Relaxed structures from a DFT study of the aqueous equilibrium [TaO(C2H4NO2)(OH)2(H2O)] ⇌ [TaO(C2H4NO2)(OH)3]⁻ + H⁺; ligand, in any protonation state: glycinate

They can include metastable forms and fragments. Learned potentials proposed many of the starting structures.

A dissolved species with 12 outer waters (2 C, 33 H, 1 N, 19 O and 1 Ta atoms, charge -1, singlet), relaxed in B3LYP-D4 in a continuum of water:
56
pbc="F F F"
Ta -0.485 0.208 0.027
N -1.453 -1.912 0.342
C -0.852 -3 -0.437
C 0.576 -2.629 -0.772
O 0.867 -1.389 -0.651
O 1.396 -3.486 -1.153
H -1.363 -2.102 1.343
H -2.455 -1.853 0.154
H -1.391 -3.118 -1.389
H -0.883 -3.966 0.087
O -1.197 -0.057 -1.798
O -2.264 0.422 0.963
O 0.379 -0.177 1.761
O 1.252 1.095 -0.644
O -0.834 2.23 0.095
H 1.886 0.418 -0.924
H 1.275 -0.597 1.835
H -2.489 1.34 1.169
H -0.145 2.755 -0.342
H -2.112 0.249 -2.026
O -0.088 -1.475 -3.827
H -0.557 -1.19 -4.625
H -0.501 -0.951 -3.093
O -4.52 -0.621 -0.108
H -5.303 -0.391 0.415
H -3.753 -0.211 0.37
O 2.874 -1.253 2.049
H 3.478 -0.475 2.095
H 3.201 -1.775 1.281
O 3.846 -2.678 -0.16
H 3.031 -3.014 -0.6
H 4.345 -3.472 0.085
O -1.365 3.583 2.4
H -1.192 3.145 1.528
H -1.127 4.512 2.266
O 2.486 2.65 1.281
H 1.894 2.533 2.061
H 2.051 2.111 0.575
O 1.206 3.363 -2.109
H 1.872 3.938 -1.703
H 1.313 2.494 -1.646
O 0.744 2.03 3.386
H 0.551 1.207 2.875
H -0.008 2.624 3.168
O 4.495 0.997 2.061
H 3.803 1.657 1.786
H 4.776 1.278 2.944
O -3.733 0.823 -2.349
H -3.591 1.718 -1.957
H -4.17 0.314 -1.629
O 0.697 -6.146 -1.382
H 0.863 -6.54 -0.513
H 0.931 -5.195 -1.271
O -3.121 3.187 -1.047
H -2.857 3.93 -1.61
H -2.279 2.863 -0.634

A dissolved species with 12 outer waters (2 C, 33 H, 1 N, 19 O and 1 Ta atoms, charge -1, singlet), relaxed in B3LYP-D4 in a continuum of water:
56
pbc="F F F"
Ta 0.346 0.562 -0.303
N -0.805 -1.469 -0.091
C 0.034 -2.668 -0.181
C 1.261 -2.347 -1.007
O 1.463 -1.107 -1.238
O 2.03 -3.249 -1.395
H -1.31 -1.457 0.795
H -1.521 -1.49 -0.823
H -0.5 -3.529 -0.609
H 0.383 -2.956 0.822
O -0.543 0.569 -2.082
O -1.421 0.909 0.679
O 1.223 -0.103 1.328
O 2.079 1.334 -1.041
O 0.303 2.567 0.119
H 2.624 0.629 -1.422
H 2.13 -0.502 1.334
H -1.565 1.848 0.864
H 1.117 2.994 -0.19
H -0.692 1.435 -2.531
O -3.55 -2.176 1.984
H -2.988 -1.568 2.521
H -4.315 -2.372 2.544
O -3.9 -0.136 0.029
H -3.906 -0.901 0.645
H -3.042 0.305 0.234
O -0.975 3.032 -3.272
H -1.338 3.533 -2.497
H -1.622 3.122 -3.987
O 0.538 0.705 3.849
H 0.361 1.646 3.626
H 0.831 0.341 2.977
O 1.627 -5.875 -0.645
H 1.51 -5.863 0.316
H 1.749 -4.928 -0.891
O 0.124 3.291 2.783
H -0.771 3.64 2.903
H 0.17 3.041 1.827
O -2.878 -0.85 -2.491
H -3.354 -0.629 -1.659
H -2.053 -0.31 -2.437
O 3.74 -1.143 1.416
H 4.071 -1.504 0.557
H 4.354 -0.426 1.639
O 4.555 -2.199 -0.998
H 3.713 -2.639 -1.26
H 5.194 -2.92 -0.89
O -2.043 -0.17 3.105
H -1.856 0.228 2.219
H -1.197 -0.017 3.579
O -1.68 4.128 -0.892
H -0.956 3.6 -0.464
H -1.427 5.055 -0.765
O 1.844 3.221 -3.056
H 1.949 2.551 -2.34
H 0.883 3.217 -3.238
